Relaxed surfaces of Mo2ZnSi2 (P4/mbm)

Miller indices refer to the conventional cell with roughly a = 6.5 Å, c = 3.3 Å. A slab's termination, or an adsorbate's site, needn't be the most stable one. Unless it was free, the lattice is the bulk crystal's, which may come from another functional.

A (211) slab with C added as an adsorbate (1 C, 32 Mo, 32 Si and 16 Zn atoms), relaxed in r2SCAN with the first 41 atoms held:
81
Lattice="9.2939 0 0 -4.4859 13.7236 0 0 0 23.3203" pbc="T T F"
Zn 2.227 0.9 6.446
Si -1.634 6.66 6.743
Si 0.72 13.631 6.712
Si 4.078 3.075 6.781
Si -2.796 10.103 6.755
Zn -1.086 4.117 7.031
Zn 1.232 11.06 7.025
Si -0.44 1.687 7.097
Si 3.135 5.26 7.111
Mo 0.779 6.107 7.118
Si 1.91 8.63 7.117
Si -3.758 12.256 7.085
Mo 3.165 12.985 7.115
Mo 5.607 5.177 7.213
Mo -1.326 12.198 7.206
Mo 3.865 10.338 7.305
Mo 1.515 3.325 7.378
Mo 6.258 2.061 7.608
Mo -0.67 8.906 7.589
Zn 5.935 8.006 7.981
Zn 3.855 1.218 8.51
Mo 3.346 7.159 8.835
Mo 0.941 0.321 8.969
Si -0.292 10.872 9.034
Si 7.722 0.654 9.101
Si 6.649 3.995 9.069
Si 0.827 7.507 9.084
Mo 4.077 3.861 9.329
Mo -1.276 6.13 9.336
Mo -2.858 10.719 9.327
Mo 1.121 13.006 9.33
Zn 1.501 5.043 9.497
Si 5.463 6.015 9.535
Si 4.353 9.403 9.475
Zn 3.939 11.933 9.476
Si 1.946 2.568 9.613
Mo 1.826 9.734 9.639
Si -1.461 12.85 9.608
Mo -0.569 2.859 9.749
Zn -0.94 8.811 10.354
Zn 6.07 1.98 10.467
Mo 5.69 7.933 11.076
Mo 3.324 1.067 11.186
Si 3.177 8.217 11.2
Si 2.108 11.665 11.206
Si 0.79 1.378 11.334
Si -0.328 4.785 11.279
Zn 3.626 5.754 11.329
Zn -3.276 12.581 11.363
Mo 7.983 0.071 11.529
Mo 6.401 4.658 11.489
Mo 1.047 6.93 11.488
Mo -0.451 11.509 11.508
Si 4.292 3.295 11.748
Si -1.526 6.795 11.75
Si -2.588 10.131 11.711
Si 0.937 13.645 11.746
Mo 4.174 10.466 11.866
Mo 1.794 3.635 11.97
Zn 1.273 9.546 12.283
Zn -0.909 2.786 12.711
Mo -1.115 8.725 13.205
Mo 5.802 1.77 13.344
Mo 3.6 7.495 13.444
Mo 1.226 0.502 13.52
Mo -0.498 5.607 13.601
Si 4.43 12.296 13.622
Si 3.165 2.216 13.717
Mo 4.335 4.687 13.709
Si 1.981 5.543 13.697
Si 5.569 9.108 13.734
Mo -2.507 11.47 13.716
Mo 1.912 12.454 13.716
Zn 6.206 6.687 13.81
Zn -0.718 13.452 13.807
Si 1.045 7.717 14.044
Si 6.738 4.172 14.082
Si -0.062 10.862 14.101
Si 8.103 0.772 14.202
Zn 2.846 9.927 14.378
C 6.272 0.422 14.725

A (211) slab with C added as an adsorbate (1 C, 32 Mo, 32 Si and 16 Zn atoms), relaxed in r2SCAN with the first 41 atoms held:
81
Lattice="9.2939 0 0 -4.4859 13.7236 0 0 0 23.3203" pbc="T T F"
Zn 2.227 0.9 6.446
Si -1.634 6.66 6.743
Si 0.72 13.631 6.712
Si 4.078 3.075 6.781
Si -2.796 10.103 6.755
Zn -1.086 4.117 7.031
Zn 1.232 11.06 7.025
Si -0.44 1.687 7.097
Si 3.135 5.26 7.111
Mo 0.779 6.107 7.118
Si 1.91 8.63 7.117
Si -3.758 12.256 7.085
Mo 3.165 12.985 7.115
Mo 5.607 5.177 7.213
Mo -1.326 12.198 7.206
Mo 3.865 10.338 7.305
Mo 1.515 3.325 7.378
Mo 6.258 2.061 7.608
Mo -0.67 8.906 7.589
Zn 5.935 8.006 7.981
Zn 3.855 1.218 8.51
Mo 3.346 7.159 8.835
Mo 0.941 0.321 8.969
Si -0.292 10.872 9.034
Si 7.722 0.654 9.101
Si 6.649 3.995 9.069
Si 0.827 7.507 9.084
Mo 4.077 3.861 9.329
Mo -1.276 6.13 9.336
Mo -2.858 10.719 9.327
Mo 1.121 13.006 9.33
Zn 1.501 5.043 9.497
Si 5.463 6.015 9.535
Si 4.353 9.403 9.475
Zn 3.939 11.933 9.476
Si 1.946 2.568 9.613
Mo 1.826 9.734 9.639
Si -1.461 12.85 9.608
Mo -0.569 2.859 9.749
Zn -0.94 8.811 10.354
Zn 6.07 1.98 10.467
Mo 5.716 7.911 11.095
Mo 3.277 1.072 11.191
Si -0.304 4.788 11.211
Si 3.195 8.241 11.215
Si 2.102 11.668 11.222
Si 0.768 1.39 11.282
Zn 3.661 5.769 11.313
Zn -3.264 12.637 11.437
Mo 7.955 0.11 11.513
Mo 6.412 4.649 11.507
Mo 1.072 6.923 11.514
Mo -0.485 11.504 11.502
Si 4.294 3.296 11.731
Si -2.599 10.127 11.699
Si -1.463 6.764 11.811
Si 0.896 13.636 11.811
Mo 1.818 3.678 11.932
Mo 4.208 10.501 11.866
Zn 1.305 9.562 12.331
Zn 8.1 2.687 12.47
Mo -1.1 8.738 13.219
Mo 5.69 1.888 13.261
Mo 3.668 7.478 13.456
Mo 0.96 1.373 13.631
Mo -0.293 5.174 13.611
Mo 1.993 12.356 13.597
Mo 4.39 4.737 13.692
Si 2.102 5.551 13.721
Si 5.616 9.109 13.737
Mo -2.512 11.396 13.731
Si 4.522 12.5 13.705
Zn -0.844 13.512 13.739
Si 3.266 2.343 13.813
C 0.42 3.251 13.815
Zn 6.296 6.64 13.775
Si 6.713 4.068 14.147
Si 1.039 7.654 14.061
Si -0.028 10.903 14.074
Si 7.772 0.778 14.183
Zn 2.941 9.939 14.381

A (211) slab with C added as an adsorbate (1 C, 32 Mo, 32 Si and 16 Zn atoms), relaxed in r2SCAN with the first 41 atoms held:
81
Lattice="9.2939 0 0 -4.4859 13.7236 0 0 0 23.3203" pbc="T T F"
Zn 2.227 0.9 6.446
Si -1.634 6.66 6.743
Si 0.72 13.631 6.712
Si 4.078 3.075 6.781
Si -2.796 10.103 6.755
Zn -1.086 4.117 7.031
Zn 1.232 11.06 7.025
Si -0.44 1.687 7.097
Si 3.135 5.26 7.111
Mo 0.779 6.107 7.118
Si 1.91 8.63 7.117
Si -3.758 12.256 7.085
Mo 3.165 12.985 7.115
Mo 5.607 5.177 7.213
Mo -1.326 12.198 7.206
Mo 3.865 10.338 7.305
Mo 1.515 3.325 7.378
Mo 6.258 2.061 7.608
Mo -0.67 8.906 7.589
Zn 5.935 8.006 7.981
Zn 3.855 1.218 8.51
Mo 3.346 7.159 8.835
Mo 0.941 0.321 8.969
Si -0.292 10.872 9.034
Si 7.722 0.654 9.101
Si 6.649 3.995 9.069
Si 0.827 7.507 9.084
Mo 4.077 3.861 9.329
Mo -1.276 6.13 9.336
Mo -2.858 10.719 9.327
Mo 1.121 13.006 9.33
Zn 1.501 5.043 9.497
Si 5.463 6.015 9.535
Si 4.353 9.403 9.475
Zn 3.939 11.933 9.476
Si 1.946 2.568 9.613
Mo 1.826 9.734 9.639
Si -1.461 12.85 9.608
Mo -0.569 2.859 9.749
Zn -0.94 8.811 10.354
Zn 6.07 1.98 10.467
Mo 5.686 7.929 11.091
Mo 3.272 1.044 11.188
Si 3.184 8.234 11.167
Si 2.099 11.656 11.222
Zn -3.296 12.622 11.349
Si 0.694 1.468 11.368
Si -0.35 4.7 11.352
Zn 3.678 5.752 11.401
Mo 7.964 0.063 11.479
Mo 6.407 4.638 11.505
Mo 1.1 6.935 11.505
Mo -0.463 11.488 11.486
Si 4.312 3.246 11.703
Si -1.48 6.78 11.749
Si -2.598 10.146 11.72
Si 0.908 13.625 11.746
Mo 4.192 10.496 11.848
Mo 1.856 3.664 11.965
Zn 1.335 9.565 12.368
Mo 5.786 1.811 13.194
Mo -1.136 8.733 13.214
Mo 1.27 0.546 13.487
Mo 3.541 7.699 13.535
Mo -0.443 5.582 13.631
Mo 1.959 12.406 13.618
Si 2.053 5.549 13.711
Zn 6.229 6.653 13.711
Mo -2.522 11.535 13.704
Si 4.411 12.355 13.748
Si 3.231 2.163 13.779
Mo 4.456 4.427 13.837
Si 5.589 9.188 13.766
Zn -0.603 13.465 13.809
Si 7.99 0.892 13.907
Si 7 3.864 13.971
Zn 0.205 2.99 14.08
Si 0.992 7.731 14.075
Si -0.065 10.905 14.084
Zn 2.907 10.078 14.474
C 3.766 6.085 14.576

A (211) slab (32 Mo, 32 Si and 16 Zn atoms), relaxed in r2SCAN with the first 41 atoms held:
80
Lattice="9.2939 0 0 -4.4859 13.7236 0 0 0 23.3203" pbc="T T F"
Zn 2.227 0.9 6.446
Si -1.634 6.66 6.743
Si 0.72 13.631 6.712
Si 4.078 3.075 6.781
Si -2.796 10.103 6.755
Zn -1.086 4.117 7.031
Zn 1.232 11.06 7.025
Si -0.44 1.687 7.097
Si 3.135 5.26 7.111
Mo 0.779 6.107 7.118
Si 1.91 8.63 7.117
Si -3.758 12.256 7.085
Mo 3.165 12.985 7.115
Mo 5.607 5.177 7.213
Mo -1.326 12.198 7.206
Mo 3.865 10.338 7.305
Mo 1.515 3.325 7.378
Mo 6.258 2.061 7.608
Mo -0.67 8.906 7.589
Zn 5.935 8.006 7.981
Zn 3.855 1.218 8.51
Mo 3.346 7.159 8.835
Mo 0.941 0.321 8.969
Si -0.292 10.872 9.034
Si 7.722 0.654 9.101
Si 6.649 3.995 9.069
Si 0.827 7.507 9.084
Mo 4.077 3.861 9.329
Mo -1.276 6.13 9.336
Mo -2.858 10.719 9.327
Mo 1.121 13.006 9.33
Zn 1.501 5.043 9.497
Si 5.463 6.015 9.535
Si 4.353 9.403 9.475
Zn 3.939 11.933 9.476
Si 1.946 2.568 9.613
Mo 1.826 9.734 9.639
Si -1.461 12.85 9.608
Mo -0.569 2.859 9.749
Zn -0.94 8.811 10.354
Zn 6.07 1.98 10.467
Mo 5.718 7.933 11.071
Mo 3.285 1.055 11.189
Si 3.198 8.228 11.214
Si 2.105 11.658 11.224
Si -0.366 4.7 11.347
Zn 3.645 5.754 11.334
Si 0.699 1.468 11.369
Zn -3.292 12.624 11.353
Mo 7.967 0.059 11.481
Mo 6.391 4.668 11.494
Mo 1.074 6.918 11.489
Mo -0.471 11.503 11.489
Si 4.3 3.276 11.733
Si -2.59 10.144 11.718
Si -1.48 6.784 11.754
Si 0.92 13.635 11.77
Mo 4.203 10.483 11.86
Mo 1.823 3.656 11.954
Zn 1.285 9.56 12.305
Mo 5.763 1.852 13.213
Mo -1.103 8.738 13.208
Mo 1.273 0.549 13.491
Mo 3.644 7.484 13.451
Mo -0.443 5.596 13.631
Mo 1.973 12.377 13.62
Mo 4.426 4.667 13.698
Si 2.052 5.525 13.724
Si 5.594 9.113 13.723
Mo -2.508 11.526 13.699
Si 4.424 12.351 13.738
Si 3.218 2.224 13.754
Zn 6.249 6.663 13.752
Zn -0.608 13.482 13.8
Si 7.972 0.873 13.914
Si 6.917 3.944 13.973
Si 1.084 7.707 14.036
Zn 0.126 2.989 14.052
Si -0.049 10.898 14.092
Zn 2.909 9.93 14.369

A (211) slab with O added as an adsorbate (32 Mo, 1 O, 32 Si and 16 Zn atoms), relaxed in r2SCAN with the first 41 atoms held:
81
Lattice="9.2939 0 0 -4.4859 13.7236 0 0 0 23.3203" pbc="T T F"
Zn 2.227 0.9 6.446
Si -1.634 6.66 6.743
Si 0.72 13.631 6.712
Si 4.078 3.075 6.781
Si -2.796 10.103 6.755
Zn -1.086 4.117 7.031
Zn 1.232 11.06 7.025
Si -0.44 1.687 7.097
Si 3.135 5.26 7.111
Mo 0.779 6.107 7.118
Si 1.91 8.63 7.117
Si -3.758 12.256 7.085
Mo 3.165 12.985 7.115
Mo 5.607 5.177 7.213
Mo -1.326 12.198 7.206
Mo 3.865 10.338 7.305
Mo 1.515 3.325 7.378
Mo 6.258 2.061 7.608
Mo -0.67 8.906 7.589
Zn 5.935 8.006 7.981
Zn 3.855 1.218 8.51
Mo 3.346 7.159 8.835
Mo 0.941 0.321 8.969
Si -0.292 10.872 9.034
Si 7.722 0.654 9.101
Si 6.649 3.995 9.069
Si 0.827 7.507 9.084
Mo 4.077 3.861 9.329
Mo -1.276 6.13 9.336
Mo -2.858 10.719 9.327
Mo 1.121 13.006 9.33
Zn 1.501 5.043 9.497
Si 5.463 6.015 9.535
Si 4.353 9.403 9.475
Zn 3.939 11.933 9.476
Si 1.946 2.568 9.613
Mo 1.826 9.734 9.639
Si -1.461 12.85 9.608
Mo -0.569 2.859 9.749
Zn -0.94 8.811 10.354
Zn 6.07 1.98 10.467
Mo 5.706 7.931 11.071
Mo 3.296 1.047 11.177
Si 3.186 8.242 11.185
Si 2.101 11.657 11.214
Si 0.783 1.374 11.334
Si -0.314 4.799 11.297
Zn -3.294 12.584 11.346
Zn 3.654 5.768 11.352
Mo 7.974 0.065 11.492
Mo 6.428 4.639 11.535
Mo 1.065 6.958 11.48
Mo -0.469 11.5 11.488
Si 4.293 3.274 11.719
Si -2.592 10.14 11.715
Si -1.502 6.791 11.784
Mo 4.193 10.482 11.848
Si 0.922 13.632 11.769
Mo 1.773 3.626 11.966
Zn 1.315 9.578 12.354
Zn 8.3 2.7 12.543
Mo 5.796 1.863 13.224
Mo -1.128 8.747 13.209
Mo 3.545 7.624 13.447
Mo 1.247 0.473 13.512
Si 2.063 5.617 13.603
Zn 6.016 6.624 13.626
Mo 1.957 12.346 13.615
Si 3.187 2.168 13.698
Mo 4.318 4.569 13.717
Mo -0.393 5.619 13.699
Si 5.576 9.128 13.727
Mo -2.524 11.536 13.699
Si 4.393 12.287 13.728
Zn -0.607 13.463 13.785
Si 7.929 0.734 14.071
Si 1.031 7.745 14.054
Si -0.081 10.897 14.106
Si 6.587 3.988 14.25
Zn 2.927 9.989 14.436
O -1.315 4.524 14.986

A (211) slab with O added as an adsorbate (32 Mo, 1 O, 32 Si and 16 Zn atoms), relaxed in r2SCAN with the first 41 atoms held:
81
Lattice="9.2939 0 0 -4.4859 13.7236 0 0 0 23.3203" pbc="T T F"
Zn 2.227 0.9 6.446
Si -1.634 6.66 6.743
Si 0.72 13.631 6.712
Si 4.078 3.075 6.781
Si -2.796 10.103 6.755
Zn -1.086 4.117 7.031
Zn 1.232 11.06 7.025
Si -0.44 1.687 7.097
Si 3.135 5.26 7.111
Mo 0.779 6.107 7.118
Si 1.91 8.63 7.117
Si -3.758 12.256 7.085
Mo 3.165 12.985 7.115
Mo 5.607 5.177 7.213
Mo -1.326 12.198 7.206
Mo 3.865 10.338 7.305
Mo 1.515 3.325 7.378
Mo 6.258 2.061 7.608
Mo -0.67 8.906 7.589
Zn 5.935 8.006 7.981
Zn 3.855 1.218 8.51
Mo 3.346 7.159 8.835
Mo 0.941 0.321 8.969
Si -0.292 10.872 9.034
Si 7.722 0.654 9.101
Si 6.649 3.995 9.069
Si 0.827 7.507 9.084
Mo 4.077 3.861 9.329
Mo -1.276 6.13 9.336
Mo -2.858 10.719 9.327
Mo 1.121 13.006 9.33
Zn 1.501 5.043 9.497
Si 5.463 6.015 9.535
Si 4.353 9.403 9.475
Zn 3.939 11.933 9.476
Si 1.946 2.568 9.613
Mo 1.826 9.734 9.639
Si -1.461 12.85 9.608
Mo -0.569 2.859 9.749
Zn -0.94 8.811 10.354
Zn 6.07 1.98 10.467
Mo 5.694 7.923 11.098
Mo 3.308 1.062 11.178
Si 3.185 8.227 11.239
Si 2.103 11.666 11.216
Si 0.778 1.382 11.338
Si -0.323 4.781 11.282
Zn 3.623 5.73 11.298
Zn -3.298 12.583 11.343
Mo 7.985 0.073 11.493
Mo 6.412 4.659 11.482
Mo 1.067 6.933 11.507
Mo -0.483 11.518 11.491
Si 4.312 3.285 11.737
Si -2.602 10.147 11.709
Si -1.511 6.792 11.752
Si 0.933 13.65 11.779
Mo 4.179 10.462 11.884
Mo 1.789 3.62 11.973
Zn 1.228 9.567 12.268
Zn -0.825 2.785 12.792
Mo 5.801 1.891 13.233
Mo -1.128 8.747 13.198
Mo 3.69 7.347 13.438
Mo 1.273 0.469 13.51
Mo -0.465 5.586 13.616
Mo 1.968 12.352 13.615
Si 3.228 2.155 13.701
Mo 4.346 4.708 13.698
Si 1.98 5.463 13.693
Si 5.606 9.078 13.7
Mo -2.516 11.533 13.7
Si 4.413 12.299 13.7
Zn 6.277 6.66 13.825
Zn -0.58 13.461 13.808
Si 7.934 0.713 14.066
Si 6.766 4.131 14.078
Si 0.903 7.664 14.115
Si -0.075 10.884 14.098
Zn 2.847 10.04 14.389
O 2.3 8.211 14.872

A (211) slab (32 Mo, 32 Si and 16 Zn atoms), relaxed in r2SCAN with the first 41 atoms held:
80
Lattice="9.2939 0 0 -4.4859 13.7236 0 0 0 23.3203" pbc="T T F"
Zn 2.227 0.9 6.446
Si -1.634 6.66 6.743
Si 0.72 13.631 6.712
Si 4.078 3.075 6.781
Si -2.796 10.103 6.755
Zn -1.086 4.117 7.031
Zn 1.232 11.06 7.025
Si -0.44 1.687 7.097
Si 3.135 5.26 7.111
Mo 0.779 6.107 7.118
Si 1.91 8.63 7.117
Si -3.758 12.256 7.085
Mo 3.165 12.985 7.115
Mo 5.607 5.177 7.213
Mo -1.326 12.198 7.206
Mo 3.865 10.338 7.305
Mo 1.515 3.325 7.378
Mo 6.258 2.061 7.608
Mo -0.67 8.906 7.589
Zn 5.935 8.006 7.981
Zn 3.855 1.218 8.51
Mo 3.346 7.159 8.835
Mo 0.941 0.321 8.969
Si -0.292 10.872 9.034
Si 7.722 0.654 9.101
Si 6.649 3.995 9.069
Si 0.827 7.507 9.084
Mo 4.077 3.861 9.329
Mo -1.276 6.13 9.336
Mo -2.858 10.719 9.327
Mo 1.121 13.006 9.33
Zn 1.501 5.043 9.497
Si 5.463 6.015 9.535
Si 4.353 9.403 9.475
Zn 3.939 11.933 9.476
Si 1.946 2.568 9.613
Mo 1.826 9.734 9.639
Si -1.461 12.85 9.608
Mo -0.569 2.859 9.749
Zn -0.94 8.811 10.354
Zn 6.07 1.98 10.467
Mo 5.699 7.932 11.071
Mo 3.306 1.059 11.182
Si 3.185 8.223 11.208
Si 2.107 11.664 11.212
Si 0.777 1.388 11.345
Si -0.333 4.775 11.285
Zn 3.63 5.748 11.322
Zn -3.294 12.582 11.343
Mo 7.989 0.071 11.493
Mo 6.408 4.66 11.483
Mo 1.054 6.929 11.491
Mo -0.474 11.508 11.49
Si 4.304 3.285 11.737
Si -1.52 6.796 11.75
Si -2.591 10.137 11.719
Mo 4.191 10.469 11.849
Si 0.939 13.643 11.786
Mo 1.784 3.632 11.988
Zn 1.28 9.574 12.317
Zn -0.787 2.784 12.862
Mo 5.801 1.885 13.232
Mo -1.128 8.729 13.213
Mo 3.618 7.463 13.443
Mo 1.266 0.455 13.515
Mo -0.475 5.616 13.605
Mo 1.972 12.315 13.615
Si 3.223 2.161 13.705
Mo 4.352 4.688 13.701
Si 1.995 5.531 13.71
Si 5.572 9.105 13.722
Mo -2.521 11.531 13.705
Si 4.404 12.259 13.73
Zn 6.22 6.675 13.793
Zn -0.587 13.455 13.791
Si 1.052 7.714 14.039
Si 7.922 0.685 14.065
Si 6.765 4.13 14.075
Si -0.077 10.883 14.11
Zn 2.914 9.892 14.374

A (211) slab with O added as an adsorbate (32 Mo, 1 O, 32 Si and 16 Zn atoms), relaxed in r2SCAN with the first 41 atoms held:
81
Lattice="9.2939 0 0 -4.4859 13.7236 0 0 0 23.3203" pbc="T T F"
Zn 2.227 0.9 6.446
Si -1.634 6.66 6.743
Si 0.72 13.631 6.712
Si 4.078 3.075 6.781
Si -2.796 10.103 6.755
Zn -1.086 4.117 7.031
Zn 1.232 11.06 7.025
Si -0.44 1.687 7.097
Si 3.135 5.26 7.111
Mo 0.779 6.107 7.118
Si 1.91 8.63 7.117
Si -3.758 12.256 7.085
Mo 3.165 12.985 7.115
Mo 5.607 5.177 7.213
Mo -1.326 12.198 7.206
Mo 3.865 10.338 7.305
Mo 1.515 3.325 7.378
Mo 6.258 2.061 7.608
Mo -0.67 8.906 7.589
Zn 5.935 8.006 7.981
Zn 3.855 1.218 8.51
Mo 3.346 7.159 8.835
Mo 0.941 0.321 8.969
Si -0.292 10.872 9.034
Si 7.722 0.654 9.101
Si 6.649 3.995 9.069
Si 0.827 7.507 9.084
Mo 4.077 3.861 9.329
Mo -1.276 6.13 9.336
Mo -2.858 10.719 9.327
Mo 1.121 13.006 9.33
Zn 1.501 5.043 9.497
Si 5.463 6.015 9.535
Si 4.353 9.403 9.475
Zn 3.939 11.933 9.476
Si 1.946 2.568 9.613
Mo 1.826 9.734 9.639
Si -1.461 12.85 9.608
Mo -0.569 2.859 9.749
Zn -0.94 8.811 10.354
Zn 6.07 1.98 10.467
Mo 5.715 7.934 11.069
Mo 3.278 1.053 11.188
Si 3.195 8.237 11.196
Si 2.103 11.653 11.22
Zn 3.652 5.765 11.34
Zn -3.298 12.616 11.346
Si 0.695 1.459 11.363
Si -0.376 4.7 11.371
Mo 7.961 0.054 11.479
Mo 6.384 4.665 11.522
Mo 1.079 6.926 11.491
Mo -0.47 11.498 11.487
Si 4.289 3.272 11.723
Si -1.491 6.786 11.75
Si -2.59 10.143 11.72
Si 0.91 13.623 11.756
Mo 4.203 10.489 11.851
Mo 1.812 3.655 11.969
Zn 1.311 9.568 12.325
Mo 5.752 1.824 13.202
Mo -1.103 8.731 13.199
Mo 3.612 7.569 13.441
Mo 1.268 0.527 13.483
Mo -0.398 5.696 13.645
Mo 1.962 12.376 13.617
Si 3.219 2.211 13.743
Mo 4.441 4.639 13.69
Si 2.099 5.581 13.665
Zn 6.193 6.679 13.744
Si 5.595 9.131 13.728
Mo -2.515 11.526 13.699
Si 4.412 12.347 13.737
Zn -0.609 13.472 13.803
Si 7.954 0.872 13.898
Si 1.084 7.745 14.042
Zn 0.338 2.87 14.136
Si 6.754 3.875 14.104
Si -0.057 10.893 14.091
Zn 2.938 9.981 14.393
O -1.044 4.12 14.834

A (211) slab with O added as an adsorbate (32 Mo, 1 O, 32 Si and 16 Zn atoms), relaxed in r2SCAN with the first 41 atoms held:
81
Lattice="9.2939 0 0 -4.4859 13.7236 0 0 0 23.3203" pbc="T T F"
Zn 2.227 0.9 6.446
Si -1.634 6.66 6.743
Si 0.72 13.631 6.712
Si 4.078 3.075 6.781
Si -2.796 10.103 6.755
Zn -1.086 4.117 7.031
Zn 1.232 11.06 7.025
Si -0.44 1.687 7.097
Si 3.135 5.26 7.111
Mo 0.779 6.107 7.118
Si 1.91 8.63 7.117
Si -3.758 12.256 7.085
Mo 3.165 12.985 7.115
Mo 5.607 5.177 7.213
Mo -1.326 12.198 7.206
Mo 3.865 10.338 7.305
Mo 1.515 3.325 7.378
Mo 6.258 2.061 7.608
Mo -0.67 8.906 7.589
Zn 5.935 8.006 7.981
Zn 3.855 1.218 8.51
Mo 3.346 7.159 8.835
Mo 0.941 0.321 8.969
Si -0.292 10.872 9.034
Si 7.722 0.654 9.101
Si 6.649 3.995 9.069
Si 0.827 7.507 9.084
Mo 4.077 3.861 9.329
Mo -1.276 6.13 9.336
Mo -2.858 10.719 9.327
Mo 1.121 13.006 9.33
Zn 1.501 5.043 9.497
Si 5.463 6.015 9.535
Si 4.353 9.403 9.475
Zn 3.939 11.933 9.476
Si 1.946 2.568 9.613
Mo 1.826 9.734 9.639
Si -1.461 12.85 9.608
Mo -0.569 2.859 9.749
Zn -0.94 8.811 10.354
Zn 6.07 1.98 10.467
Mo 5.72 7.927 11.079
Mo 3.302 1.066 11.178
Si 3.197 8.226 11.216
Si 2.102 11.662 11.225
Si -0.36 4.703 11.337
Zn 3.668 5.765 11.342
Zn -3.299 12.609 11.344
Si 0.702 1.447 11.36
Mo 7.951 0.062 11.493
Mo 6.396 4.674 11.521
Mo 1.084 6.918 11.48
Mo -0.471 11.511 11.492
Si 4.301 3.283 11.711
Si -1.466 6.789 11.747
Si -2.586 10.14 11.718
Si 0.914 13.639 11.791
Mo 4.197 10.472 11.859
Mo 1.834 3.656 11.951
Zn 1.28 9.568 12.296
Mo 5.741 1.937 13.24
Mo -1.085 8.733 13.211
Mo 1.232 0.5 13.491
Mo 3.685 7.491 13.456
Mo -0.391 5.614 13.634
Mo 1.957 12.382 13.637
Si 3.127 2.134 13.676
Mo 4.422 4.583 13.727
Si 2.098 5.54 13.698
Zn 6.272 6.657 13.737
Si 5.612 9.108 13.726
Mo -2.535 11.513 13.703
Si 4.392 12.323 13.738
Zn -0.619 13.447 13.837
Si 7.963 0.868 13.914
Si 7.164 3.88 13.888
Si 1.116 7.717 14.028
Zn 0.274 2.955 14.096
Si -0.067 10.903 14.094
Zn 2.919 9.929 14.355
O 5.795 3.57 14.849

A (211) slab with O added as an adsorbate (32 Mo, 1 O, 32 Si and 16 Zn atoms), relaxed in r2SCAN with the first 41 atoms held:
81
Lattice="9.2939 0 0 -4.4859 13.7236 0 0 0 23.3203" pbc="T T F"
Zn 2.227 0.9 6.446
Si -1.634 6.66 6.743
Si 0.72 13.631 6.712
Si 4.078 3.075 6.781
Si -2.796 10.103 6.755
Zn -1.086 4.117 7.031
Zn 1.232 11.06 7.025
Si -0.44 1.687 7.097
Si 3.135 5.26 7.111
Mo 0.779 6.107 7.118
Si 1.91 8.63 7.117
Si -3.758 12.256 7.085
Mo 3.165 12.985 7.115
Mo 5.607 5.177 7.213
Mo -1.326 12.198 7.206
Mo 3.865 10.338 7.305
Mo 1.515 3.325 7.378
Mo 6.258 2.061 7.608
Mo -0.67 8.906 7.589
Zn 5.935 8.006 7.981
Zn 3.855 1.218 8.51
Mo 3.346 7.159 8.835
Mo 0.941 0.321 8.969
Si -0.292 10.872 9.034
Si 7.722 0.654 9.101
Si 6.649 3.995 9.069
Si 0.827 7.507 9.084
Mo 4.077 3.861 9.329
Mo -1.276 6.13 9.336
Mo -2.858 10.719 9.327
Mo 1.121 13.006 9.33
Zn 1.501 5.043 9.497
Si 5.463 6.015 9.535
Si 4.353 9.403 9.475
Zn 3.939 11.933 9.476
Si 1.946 2.568 9.613
Mo 1.826 9.734 9.639
Si -1.461 12.85 9.608
Mo -0.569 2.859 9.749
Zn -0.94 8.811 10.354
Zn 6.07 1.98 10.467
Mo 5.718 7.924 11.079
Mo 3.286 1.057 11.196
Si 3.199 8.23 11.213
Si 2.093 11.661 11.229
Si -0.357 4.697 11.338
Zn 3.669 5.761 11.344
Si 0.699 1.443 11.351
Zn -3.299 12.602 11.352
Mo 7.951 0.058 11.484
Mo 6.403 4.666 11.49
Mo 1.087 6.919 11.488
Mo -0.477 11.507 11.493
Si 4.303 3.284 11.713
Si -1.467 6.783 11.746
Si -2.592 10.136 11.719
Si 0.933 13.667 11.787
Mo 4.192 10.474 11.86
Mo 1.832 3.655 11.967
Zn 1.28 9.556 12.301
Mo -1.101 8.724 13.211
Mo 5.714 1.915 13.277
Mo 1.185 0.506 13.487
Mo 3.655 7.499 13.451
Mo -0.412 5.587 13.616
Mo 1.939 12.368 13.637
Si 2.959 2.132 13.747
Mo 4.471 4.659 13.707
Si 2.085 5.536 13.717
Zn 6.255 6.651 13.722
Si 5.588 9.123 13.738
Mo -2.55 11.49 13.716
Zn -0.669 13.433 13.706
Si 4.379 12.314 13.77
Si 7.911 0.86 13.93
Si 7.049 3.936 13.905
Si 1.097 7.704 14.045
Zn 0.185 2.965 14.096
Si -0.069 10.871 14.085
Zn 2.883 9.923 14.378
O 4.173 2.809 14.662
